Relaxed point defects in Mg2CdS3 (Cmc21)

Each is one defect in a periodic cell, named by the atoms that it adds and removes. Nearby atoms may have rearranged, and its site needn't be the most stable one. Unless it was free, the lattice is the bulk crystal's, which may come from another functional.

Mg in place of one S atom (Cd8Mg17S23, charge +3, atomic moments summing to 0.3 μB), relaxed in r2SCAN:
48
Lattice="0 7.0441 -6.5708 0 7.0441 6.5708 12.2007 0 0" pbc="T T T"
Cd 12.003 8.352 -4.242
S 8.179 5.926 -4.111
S 6.22 9.449 -4.052
S 9.928 9.563 -4.145
S 3.85 5.959 -3.996
S 2.101 9.35 -3.975
S 0.113 5.865 -3.839
Mg 2.076 4.36 -3.394
Mg 4.287 8.319 -3.434
Cd 6.078 4.743 -3.272
Mg 8.127 8.194 -3.256
Mg 10.129 4.791 -3.193
Mg 1.94 6.982 -2.263
S 3.862 8.077 -0.959
S 8.168 1.174 -0.861
S 2.101 4.737 -0.903
S 3.974 1.157 -0.759
S 10.137 4.82 -0.772
S 8.117 8.201 -0.807
S 10.081 11.762 -0.772
S 6.118 4.805 -0.738
S 2.052 11.641 -0.707
S 6.026 11.844 -0.66
S 12.153 1.303 -0.517
Mg 2.085 2.411 0.048
Cd 6.11 2.376 -0.037
Mg 10 2.508 -0.042
Cd 6.032 9.412 -0.005
Mg 8.086 13 0.014
Mg 4.113 5.819 0.095
Mg 8.125 5.915 0.077
Cd 0.006 5.981 0.108
Mg 2.138 9.388 0.112
Cd 12.184 12.865 0.056
Mg 3.99 12.955 0.078
Mg 9.732 9.623 0.205
S 3.959 5.837 2.509
S 8.177 6.009 2.503
S 2.003 9.164 2.483
S 5.974 9.356 2.532
S 12.19 5.774 2.639
S 10.1 9.509 2.564
Mg 10.082 4.772 3.338
Mg 8.06 8.297 3.289
Mg 2.028 4.668 3.407
Cd 6.122 4.807 3.356
Mg 4.051 8.108 3.367
Cd 12.054 8.156 3.446

Mg in place of one S atom (Cd8Mg17S23, charge +1, atomic moments summing to 0.5 μB), relaxed in r2SCAN:
48
Lattice="0 7.0441 -6.5708 0 7.0441 6.5708 12.2007 0 0" pbc="T T T"
S 2.168 9.531 -4.195
S 3.978 5.915 -4.141
S 8.241 5.916 -4.097
S 10.05 9.496 -4.055
S 6.147 9.346 -4.034
S 0.144 5.881 -3.871
Mg 2.14 4.438 -3.469
Mg 4.102 8.266 -3.436
Cd 6.118 4.736 -3.317
Mg 8.145 8.198 -3.259
Mg 10.214 4.788 -3.162
Cd 12.178 8.587 -3.164
Mg 1.566 6.81 -1.81
S 2.162 4.657 -0.988
S 3.765 8.05 -0.959
S 3.959 1.125 -0.856
S 8.228 1.137 -0.798
S 6.145 4.73 -0.758
S 8.103 8.176 -0.803
S 2.031 11.674 -0.82
S 10.174 4.787 -0.731
S 10.145 11.654 -0.742
S 6.079 11.793 -0.716
S 12.164 1.283 -0.623
Mg 1.865 9.375 -0.08
Cd 6.09 2.286 -0.034
Mg 2.032 2.402 -0.044
Mg 10.131 2.468 0.046
Mg 4.107 5.754 0.007
Mg 8.141 5.864 0.038
Cd 5.979 9.351 -0.028
Mg 4.017 12.911 -0.028
Mg 8.16 12.912 0.025
Cd 12.197 12.947 0.097
Cd 11.603 6.816 0.23
Mg 9.975 9.404 0.165
S 2.003 9.236 2.339
S 4.02 5.891 2.434
S 8.198 5.968 2.494
S 6.029 9.33 2.523
S 12.16 5.817 2.602
S 10.072 9.52 2.588
Cd 6.12 4.737 3.291
Mg 2.036 4.75 3.27
Mg 4.022 8.169 3.266
Mg 8.099 8.262 3.329
Mg 10.125 4.744 3.363
Cd 12.095 8.201 3.428

Mg in place of one S atom (Cd8Mg17S23, charge -1, atomic moments summing to 0.3 μB), relaxed in r2SCAN:
48
Lattice="0 7.0441 -6.5708 0 7.0441 6.5708 12.2007 0 0" pbc="T T T"
S 8.186 5.912 -4.146
S 2.178 9.497 -4.058
S 10.128 9.465 -4.114
S 12.103 5.732 -3.96
S 3.996 5.941 -4.022
S 6.127 9.326 -4.002
Mg 10.079 4.455 -3.507
Mg 8.206 8.234 -3.311
Mg 1.983 4.749 -3.205
Cd 6.111 4.746 -3.244
Mg 4.066 8.251 -3.224
Cd 0.143 9.295 -2.319
Cd 11.164 6.748 -1.618
S 9.824 4.399 -1.081
S 8.189 1.079 -0.868
S 8.198 8.175 -0.856
S 4.019 1.203 -0.794
S 3.966 8.235 -0.778
S 10.061 11.691 -0.783
S 0.026 1.257 -0.676
S 2.07 4.706 -0.732
S 6.06 4.8 -0.691
S 2.195 11.814 -0.674
S 6.072 11.82 -0.737
Mg 10.369 9.264 -0.231
Mg 8.178 5.837 -0.058
Mg 10.138 2.303 0.036
Cd 6.153 2.354 0.002
Mg 4.041 5.924 0.02
Mg 1.927 9.448 0.013
Cd 6.109 9.374 -0.002
Mg 8.114 12.904 -0.007
Mg 2.052 2.402 0.093
Cd 12.184 12.896 0.052
Mg 4.118 13.024 0.108
Mg 0.59 6.279 0.473
S 10.193 9.225 2.24
S 8.213 5.898 2.409
S 4.018 5.98 2.482
S 2.131 9.5 2.507
S 6.151 9.349 2.572
S 0.069 5.749 2.76
Mg 8.203 8.191 3.243
Cd 6.114 4.735 3.264
Mg 10.125 4.677 3.319
Mg 4.081 8.276 3.322
Cd 0.075 8.252 3.365
Mg 2.168 4.696 3.453

Cd in place of one S atom (Cd9Mg16S23, charge +4), loosely relaxed in r2SCAN:
48
Lattice="0 7.0441 -6.5708 0 7.0441 6.5708 12.2007 0 0" pbc="T T T"
S 10.281 9.513 -4.257
S 8.289 5.91 -4.08
S 4.049 5.864 -4.008
S 6.175 9.344 -4.031
S 0.017 5.757 -3.893
Mg 8.195 8.209 -3.351
Cd 6.213 4.654 -3.292
Mg 10.147 4.625 -3.224
Mg 2.09 4.749 -3.2
Mg 4.586 7.93 -2.999
Cd 11.756 7.976 -2.994
Mg 2.175 2.214 -1.25
S 4.125 0.991 -0.887
S 8.042 1.001 -0.869
S 8.359 8.129 -0.92
S 6.142 4.757 -0.751
S 10.134 11.744 -0.782
S 0.001 1.243 -0.68
S 10.245 4.612 -0.74
S 4.022 8.112 -0.7
S 0.08 8.569 -0.653
S 6.127 11.705 -0.669
S 2.011 4.588 -0.647
S 2.136 11.729 -0.608
Mg 9.912 2.203 -0.214
Cd 12.16 6.227 -0.051
Cd 6.075 2.363 -0.007
Mg 8.184 5.857 -0.009
Cd 6.246 9.272 -0.045
Mg 4.119 5.787 0.069
Mg 10.097 9.485 0.082
Mg 8.128 12.847 0.062
Cd 12.185 12.849 0.142
Mg 4.173 12.878 0.131
Mg 2.222 9.445 0.195
Cd 0.093 3.462 0.839
S 8.245 5.853 2.417
S 0.075 5.683 2.542
S 4.091 5.804 2.481
S 6.208 9.322 2.48
S 10.067 9.39 2.519
S 2.162 9.365 2.74
Mg 4.329 8.091 3.239
Cd 12.099 8.211 3.208
Mg 8.122 8.106 3.274
Cd 6.21 4.702 3.393
Mg 10.124 4.732 3.384
Mg 2.16 5.234 3.671

Cd in place of one S atom (Cd9Mg16S23, charge -2), loosely relaxed in r2SCAN:
48
Lattice="0 7.0441 -6.5708 0 7.0441 6.5708 12.2007 0 0" pbc="T T T"
S 12.134 5.803 -4.186
S 10.074 9.381 -4.202
S 8.169 5.858 -4.103
S 4.016 6.035 -4.01
S 6.144 9.367 -3.962
Mg 10.177 4.62 -3.356
Mg 8.178 8.169 -3.325
Cd 6.059 4.726 -3.2
Cd 0.029 8.289 -3.182
Mg 4.027 8.351 -3.246
Mg 1.955 4.983 -3.113
S 9.671 4.327 -0.979
S 0.039 1.257 -0.916
S 8.12 8.087 -0.882
S 8.183 0.945 -0.795
S 4.095 8.276 -0.77
S 2.232 11.768 -0.776
S 4.028 1.228 -0.721
S 1.79 4.999 -0.688
S 10.104 11.427 -0.744
S 6.07 11.822 -0.671
S 5.891 4.763 -0.646
Cd 0.582 7.955 -0.621
Cd 0.001 12.937 -0.198
Mg 10.201 2.163 -0.065
Mg 1.946 2.543 -0.143
Cd 6.184 2.317 0.05
Mg 8.003 5.798 -0.013
Mg 10.199 8.999 0.018
Mg 8.203 12.746 0.038
Mg 3.862 5.979 0.078
Cd 6.193 9.391 0.07
Mg 4.073 13.045 0.111
Cd 11.178 6.011 0.289
Mg 2.392 9.656 0.396
Cd 0.341 8.187 2.201
S 2.178 2.473 2.3
S 10.164 9.364 2.436
S 8.218 5.854 2.456
S 3.983 6 2.537
S 6.25 9.323 2.634
S 2.439 9.747 2.826
S 12.147 5.675 2.854
Mg 2.049 4.651 3.333
Cd 6.075 4.767 3.321
Mg 8.296 8.155 3.336
Mg 10.12 4.545 3.395
Mg 4.2 8.262 3.44

Cd in place of one S atom (Cd9Mg16S23, charge -4), relaxed in r2SCAN:
48
Lattice="0 7.0441 -6.5708 0 7.0441 6.5708 12.2007 0 0" pbc="T T T"
Cd 0.992 6.996 -5.917
S 8.159 5.884 -4.063
S 4.123 6.027 -4.142
S 9.955 9.401 -4.116
S 12.021 5.694 -3.967
S 6.111 9.328 -3.955
Mg 2.017 4.869 -3.523
Mg 8.128 8.18 -3.272
Mg 3.919 8.392 -3.291
Cd 6.058 4.718 -3.242
Mg 10.094 4.626 -3.148
Cd 0.148 8.243 -2.835
S 2.279 4.765 -1.159
S 8.148 1.111 -0.759
Mg 2.007 2.358 -0.782
S 8.16 8.129 -0.826
S 3.982 8.222 -0.795
S 10.037 11.704 -0.813
S 10.129 4.593 -0.715
S 6.164 4.789 -0.673
S 2.104 11.826 -0.729
S 6.07 11.86 -0.724
S 12.087 8.193 -0.19
Mg 4.05 5.877 -0.052
Cd 6.097 9.407 -0.064
Mg 1.926 9.482 -0.086
Mg 10.243 2.254 0.001
Mg 10.076 9.484 -0.006
Mg 8.179 12.873 0.039
Mg 4.029 13.063 -0.009
Cd 6.052 2.345 0.068
Mg 8.253 5.851 0.072
Cd 0.332 4.249 0.683
Cd 1.84 2.272 1.961
S 3.972 5.916 2.39
S 2.17 9.542 2.398
S 9.79 9.508 2.419
S 8.185 5.897 2.51
S 6.13 9.347 2.495
Cd 12.058 8.262 2.601
S 12.189 5.758 2.72
Mg 4.075 8.231 3.04
Cd 6.043 4.735 3.274
Mg 2.052 4.559 3.398
Mg 10.16 4.604 3.378
Mg 8.083 8.163 3.378
S 12.036 8.358 5.208
S 4.167 8.191 5.446

Cd in place of one S atom (Cd9Mg16S23, charge +3, atomic moments summing to 0.5 μB), relaxed in r2SCAN:
48
Lattice="0 7.0441 -6.5708 0 7.0441 6.5708 12.2007 0 0" pbc="T T T"
S 10.2 9.508 -4.203
S 8.229 5.929 -4.115
S 4.03 5.876 -4.042
S 6.156 9.339 -4.039
S 0.008 5.82 -3.926
Cd 6.186 4.663 -3.288
Mg 10.124 4.692 -3.264
Mg 8.204 8.22 -3.337
Mg 2.06 4.77 -3.217
Cd 11.965 8.123 -3.052
Mg 4.526 7.955 -3.028
Mg 2.177 2.232 -1.269
S 4.142 1.009 -0.888
S 8.166 1.073 -0.854
S 8.287 8.166 -0.9
S 10.11 4.656 -0.821
S 10.14 11.73 -0.798
S 0.028 1.285 -0.661
S 2.019 4.586 -0.688
S 6.105 4.763 -0.746
S 4.008 8.132 -0.709
S 6.128 11.755 -0.695
S 0.058 8.393 -0.604
S 2.116 11.685 -0.638
Mg 10.03 2.339 -0.127
Cd 12.097 5.972 -0.061
Cd 6.132 2.347 -0.028
Mg 4.071 5.791 0.048
Mg 8.142 5.889 -0.017
Cd 6.206 9.328 -0.024
Mg 10.121 9.45 0.041
Mg 8.152 12.892 0.024
Mg 4.135 12.877 0.089
Cd 12.187 12.892 0.1
Mg 2.141 9.396 0.186
Cd 0.666 3.096 1.381
S 8.22 5.905 2.425
S 4.041 5.787 2.474
S 6.18 9.316 2.506
S 10.087 9.442 2.481
S 0.036 5.711 2.554
S 2.15 9.379 2.733
Mg 4.285 8.073 3.235
Cd 12.081 8.203 3.224
Mg 8.156 8.169 3.285
Cd 6.192 4.705 3.354
Mg 10.102 4.731 3.355
Mg 2.104 5.041 3.598

Cd in place of one S atom (Cd9Mg16S23, charge -1, atomic moments summing to 0.4 μB), loosely relaxed in r2SCAN:
48
Lattice="0 7.0441 -6.5708 0 7.0441 6.5708 12.2007 0 0" pbc="T T T"
S 2.17 9.453 -4.269
S 12.187 5.798 -4.171
S 10.019 9.42 -4.247
S 8.187 5.884 -4.06
S 4.018 5.949 -4.02
S 6.109 9.332 -3.907
Mg 10.211 4.72 -3.282
Mg 8.181 8.194 -3.284
Mg 4.003 8.263 -3.252
Cd 12.182 8.316 -3.31
Cd 6.091 4.7 -3.21
Mg 1.98 4.841 -3.185
S 0.009 1.262 -0.939
S 9.959 4.535 -0.857
S 8.139 1.064 -0.784
S 4.067 1.179 -0.753
S 8.199 8.133 -0.815
S 3.946 8.217 -0.772
S 10.065 11.64 -0.766
S 2.229 11.807 -0.79
S 1.978 4.767 -0.746
S 6.031 4.795 -0.652
Cd 0.212 8.152 -0.713
S 6.099 11.783 -0.662
Cd 0.026 12.987 -0.159
Mg 10.186 2.231 -0.107
Mg 1.99 2.371 -0.137
Mg 8.128 5.832 0.043
Cd 6.099 9.327 0.022
Cd 6.133 2.365 0.109
Mg 3.961 5.903 0.068
Mg 8.144 12.88 0.071
Mg 4.118 13.008 0.104
Mg 9.956 9.444 0.184
Cd 11.94 5.636 0.3
Mg 2.299 9.689 0.315
Cd 0.128 8.148 2.144
S 3.996 5.939 2.511
S 8.209 5.887 2.49
S 6.155 9.312 2.586
S 10.069 9.436 2.567
S 2.278 9.572 2.717
S 12.185 5.62 2.864
Mg 2.1 4.592 3.339
Cd 6.09 4.744 3.337
Mg 10.094 4.564 3.361
Mg 4.134 8.21 3.397
Mg 8.171 8.169 3.357

Cd in place of one S atom (Cd9Mg16S23, charge -3, atomic moments summing to 0.4 μB), loosely relaxed in r2SCAN:
48
Lattice="0 7.0441 -6.5708 0 7.0441 6.5708 12.2007 0 0" pbc="T T T"
Cd 1.018 6.964 -5.967
S 4.124 5.993 -4.16
S 8.172 5.901 -4.064
S 10.084 9.356 -4.068
S 12.04 5.721 -3.952
S 6.04 9.315 -3.973
Mg 2.034 4.85 -3.53
Mg 8.123 8.209 -3.296
Cd 6.085 4.711 -3.245
Mg 3.864 8.293 -3.247
Mg 10.09 4.636 -3.146
Cd 0.147 8.096 -2.8
S 2.286 4.786 -1.162
S 4.128 1.16 -1.078
S 8.148 1.113 -0.755
Mg 1.967 2.375 -0.842
S 8.174 8.141 -0.849
S 3.984 8.233 -0.771
S 10.083 11.733 -0.813
S 10.158 4.592 -0.704
S 6.171 4.8 -0.678
S 2.102 11.832 -0.718
S 6.1 11.845 -0.73
S 12.108 8.217 -0.264
Mg 10.214 2.256 0.017
Cd 6.064 2.357 0.041
Mg 4.066 5.888 -0.04
Cd 6.122 9.399 -0.042
Mg 1.947 9.489 -0.049
Mg 10.084 9.501 -0.043
Mg 8.202 12.87 0.038
Mg 4.07 13.035 -0.031
Mg 8.264 5.868 0.058
Cd 0.354 4.348 0.628
Cd 1.742 2.28 1.958
S 3.943 5.874 2.408
S 2.149 9.516 2.434
S 9.801 9.523 2.39
S 8.182 5.884 2.499
S 6.124 9.329 2.517
S 12.145 5.809 2.674
Cd 12.034 8.304 2.651
Mg 4.073 8.2 3.076
Cd 6.049 4.722 3.277
Mg 1.965 4.64 3.414
Mg 10.151 4.616 3.381
Mg 8.103 8.158 3.373
S 12.005 8.356 5.239

One interstitial Mg atom (Cd16Mg33S48, charge +2), relaxed in r2SCAN:
97
Lattice="0 14.0881 0 -12.2007 7.0441 0 0 7.0441 13.1415" pbc="T T T"
Mg -2.111 2.306 0.022
Mg -4.14 5.892 0.021
Mg -8.138 5.986 0.038
Cd -6.028 9.322 -0.001
Mg -2.002 9.396 0.032
Mg -10.147 9.452 0.045
Mg -3.984 12.906 0.012
Cd -0.043 13.008 0.046
Cd -6.12 16.417 0.033
Mg -10.256 14.142 1.109
S -12.098 12.948 2.431
S -8.3 13.028 2.358
S -10.118 16.388 2.355
S -3.969 5.951 2.458
S -10.105 9.427 2.485
S -2.146 9.482 2.469
S -4.013 13.005 2.459
S -2.063 16.511 2.461
S -8.201 19.992 2.481
S -6.142 9.339 2.554
S -0.002 12.842 2.59
S -6.077 16.41 2.58
Mg -2.017 4.727 3.261
Mg -8.168 8.202 3.337
Mg -4.088 8.246 3.312
Cd -6.065 11.763 3.287
Mg -2.075 11.779 3.327
Mg -4.021 15.308 3.309
Mg -10.15 18.787 3.308
Cd -6.068 18.858 3.324
Cd -12.199 22.328 3.348
Cd -0.124 8.342 3.409
Mg -10.151 11.675 3.362
Mg -8.082 15.316 3.351
S -2.076 4.677 5.698
S -4.02 8.204 5.747
S -3.976 15.248 5.745
S -8.213 8.186 5.781
S -10.102 11.706 5.776
S -2.107 11.721 5.768
S -6.131 11.827 5.821
S -8.211 15.253 5.757
S -10.098 18.741 5.75
S 0.001 8.313 5.899
S -6.097 18.878 5.874
S -12.19 22.381 5.901
Mg -4.027 5.896 6.557
Cd -0.01 5.852 6.594
Cd -6.119 9.38 6.608
Mg -2.08 9.417 6.588
Mg -4.074 12.947 6.556
Mg -8.156 12.952 6.586
Cd -6.079 16.424 6.566
Mg -10.143 16.469 6.636
Mg -2.038 16.471 6.593
Cd -12.198 19.931 6.607
Mg -8.154 19.975 6.606
Mg -10.145 23.493 6.636
S -2.128 9.408 9.024
S -8.192 12.986 9.021
S -4.041 12.965 8.999
S -3.964 20.003 9.004
S -0.019 5.83 9.134
S -6.094 16.349 9.12
S -10.101 16.511 9.082
S -2.079 16.478 9.057
S -8.201 19.995 9.076
S -10.099 23.548 9.105
S -6.139 9.317 9.176
S -0.018 12.834 9.198
Mg -2.117 11.712 9.771
Mg -10.153 11.805 9.817
Mg -4.042 15.253 9.849
Cd -6.055 18.793 9.761
Mg -4.076 8.2 9.859
Cd -0.014 8.267 9.867
Cd -6.115 11.771 9.864
Mg -8.147 15.274 9.875
Mg -10.149 18.799 9.908
Mg -2.043 18.781 9.878
Cd -12.193 22.329 9.861
Mg -8.175 22.287 9.905
S -2.312 11.606 12.231
S -3.925 15.204 12.306
S -8.19 15.314 12.329
S -2.037 18.733 12.332
S -5.948 18.779 12.339
S -4.056 22.238 12.318
S -10.113 26.025 12.264
S -0.007 8.387 12.429
S -6.17 11.809 12.429
S -10.103 18.881 12.425
S -8.319 22.226 12.432
S -12.076 22.316 12.533
Cd -0.277 12.721 12.912
Mg -7.911 19.857 13.026
Mg -10.138 23.802 12.992

One Mg vacancy (Cd16Mg31S48, charge -2), relaxed in r2SCAN:
95
Lattice="0 14.0881 0 -12.2007 7.0441 0 0 7.0441 13.1415" pbc="T T T"
S -2.099 9.438 2.448
S -8.206 12.968 2.441
S -3.999 12.954 2.449
S -10.092 16.483 2.437
S -2.101 16.471 2.449
S -8.194 20.001 2.442
S -3.987 5.911 2.45
S -6.089 9.312 2.549
S -10.08 9.442 2.461
S -12.196 12.846 2.539
S -0.003 12.847 2.546
S -6.092 16.365 2.558
Mg -8.195 8.245 3.25
Mg -10.149 11.676 3.248
Cd -6.12 11.754 3.247
Cd -12.114 22.377 3.214
Mg -2.03 4.679 3.263
Mg -4.049 8.215 3.273
Mg -2.039 11.743 3.27
Cd -12.193 15.277 3.252
Mg -8.149 15.253 3.266
Mg -4.034 15.256 3.274
Mg -10.151 18.795 3.254
Cd -6.104 18.821 3.258
S -2.098 4.66 5.729
S -8.182 8.172 5.736
S -3.987 8.18 5.732
S -10.096 11.724 5.732
S -2.105 11.702 5.727
S -8.198 15.23 5.719
S -3.994 15.223 5.733
S -10.092 18.748 5.712
S -6.095 11.816 5.828
S -12.199 15.344 5.817
S -0.009 15.333 5.829
S -6.088 18.858 5.829
Mg -10.148 9.405 6.517
Mg -4.041 5.88 6.572
Cd -6.098 9.368 6.568
Mg -2.04 9.405 6.574
Cd -12.191 12.9 6.574
Mg -8.149 12.929 6.562
Mg -4.048 12.924 6.573
Cd -6.101 16.413 6.569
Mg -2.041 16.446 6.569
Mg -10.149 16.451 6.566
Cd -12.193 19.94 6.556
Mg -8.145 19.965 6.561
S -2.086 9.432 9.012
S -8.202 12.962 9.003
S -3.993 12.958 9.024
S -10.094 16.478 8.987
S -2.1 16.481 9.021
S -8.199 19.994 9.002
S -3.994 20.001 9.022
S -10.091 23.524 8.992
S -6.094 9.325 9.133
S -12.196 12.861 9.126
S -6.1 16.366 9.119
S -12.195 19.88 9.112
Mg -4.029 8.219 9.861
Mg -10.148 11.738 9.858
Mg -2.039 11.725 9.87
Cd -6.112 11.784 9.873
Mg -8.166 15.265 9.93
Mg -4.051 15.262 9.872
Mg -10.141 18.758 9.925
Cd -6.109 18.809 9.88
Mg -2.035 18.786 9.866
Cd -12.185 22.325 9.857
Mg -8.155 22.289 9.852
Cd -12.165 15.315 9.981
S -2.1 11.705 12.313
S -8.223 15.228 12.303
S -3.992 15.236 12.314
S -10.079 18.723 12.299
S -2.089 18.747 12.309
S -8.192 22.273 12.303
S -3.993 22.272 12.308
S -10.1 25.791 12.304
S -6.095 11.811 12.429
S -0.002 15.333 12.416
S -6.088 18.859 12.43
S -12.148 15.38 12.455
Mg -1.984 9.375 13.119
Mg -4.038 12.933 13.13
Mg -8.159 12.997 13.107
Cd -6.198 16.367 13.098
Mg -2.044 16.451 13.131
Cd -12.105 19.866 13.088
Mg -8.204 19.929 13.108
Mg -4.037 19.968 13.13
Mg -10.149 23.495 13.119
Cd -6.094 23.452 13.128
Cd -12.187 27.089 13.1

One Cd vacancy (Cd15Mg32S48, charge -2), relaxed in r2SCAN:
95
Lattice="0 14.0881 0 -12.2007 7.0441 0 0 7.0441 13.1415" pbc="T T T"
Mg -8.164 5.886 0.011
Mg -4.034 5.876 0.012
Cd -6.118 9.36 0.019
Mg -8.166 12.92 0.012
Mg -4.036 12.929 0.011
Cd -6.082 16.404 0.019
Mg -2.033 2.357 0.084
Mg -10.167 9.401 0.084
Cd 0 12.928 0.141
S -2.114 9.441 2.44
S -10.086 16.486 2.44
S -3.987 5.926 2.457
S -10.101 9.432 2.451
S -8.213 12.97 2.457
S -4.005 12.951 2.454
S -2.098 16.475 2.451
S -8.195 19.995 2.454
S 0 5.816 2.555
S -6.096 9.312 2.574
S 0 12.892 2.605
S -6.104 16.356 2.574
Mg -2.04 4.612 3.252
Mg -8.225 8.244 3.258
Mg -4.042 8.216 3.285
Cd 0 8.264 3.252
Mg -10.16 11.657 3.253
Cd -6.109 11.769 3.262
Mg -1.987 11.775 3.258
Mg -8.158 15.26 3.285
Mg -3.975 15.288 3.257
Mg -10.213 18.82 3.258
Cd -6.09 18.813 3.262
S -2.118 4.667 5.728
S -8.198 8.186 5.736
S -3.993 8.188 5.742
S -10.081 11.71 5.728
S -2.102 11.702 5.729
S -8.206 15.232 5.743
S -4.001 15.23 5.736
S -10.098 18.746 5.729
S 0 8.292 5.826
S -6.098 11.819 5.84
S 0.001 15.36 5.811
S -6.102 18.863 5.84
Cd 0.001 5.826 6.527
Mg -4.036 12.932 6.549
Cd 0 12.997 6.472
Mg -1.992 16.422 6.526
Mg -8.164 19.976 6.549
Mg -10.207 23.466 6.526
Mg -4.047 5.881 6.56
Cd -6.11 9.369 6.552
Mg -2.04 9.418 6.556
Mg -8.152 12.926 6.56
Cd -6.089 16.413 6.552
Mg -10.16 16.462 6.556
S -2.103 9.433 9.006
S -8.2 12.959 9.018
S -3.996 12.96 9.014
S -10.096 16.478 9.006
S -2.122 16.49 9.014
S -8.203 20.003 9.014
S -3.999 20.004 9.018
S -10.077 23.535 9.014
S 0 5.803 9.099
S -6.096 9.327 9.125
S 0 12.835 9.089
S -6.104 16.371 9.124
Mg -2.037 11.737 9.844
Cd 0.001 15.29 9.781
Mg -10.163 18.781 9.844
Mg -4.043 8.216 9.855
Cd 0.001 8.243 9.862
Mg -10.157 11.737 9.857
Cd -6.096 11.774 9.859
Mg -8.156 15.26 9.856
Mg -4.048 15.261 9.856
Cd -6.103 18.818 9.859
Mg -2.043 18.781 9.857
Mg -8.152 22.305 9.856
S -2.102 11.7 12.288
S -8.212 15.226 12.296
S -4 15.227 12.308
S -10.098 18.744 12.288
S -2.089 18.766 12.3
S -8.2 22.272 12.308
S -3.988 22.269 12.295
S -10.111 25.81 12.3
S 0.001 8.295 12.387
S -6.099 11.816 12.42
S 0 15.342 12.374
S -6.102 18.86 12.42
Cd 0.001 12.889 13.139
Mg -2.041 16.465 13.131
Mg -10.159 23.509 13.131
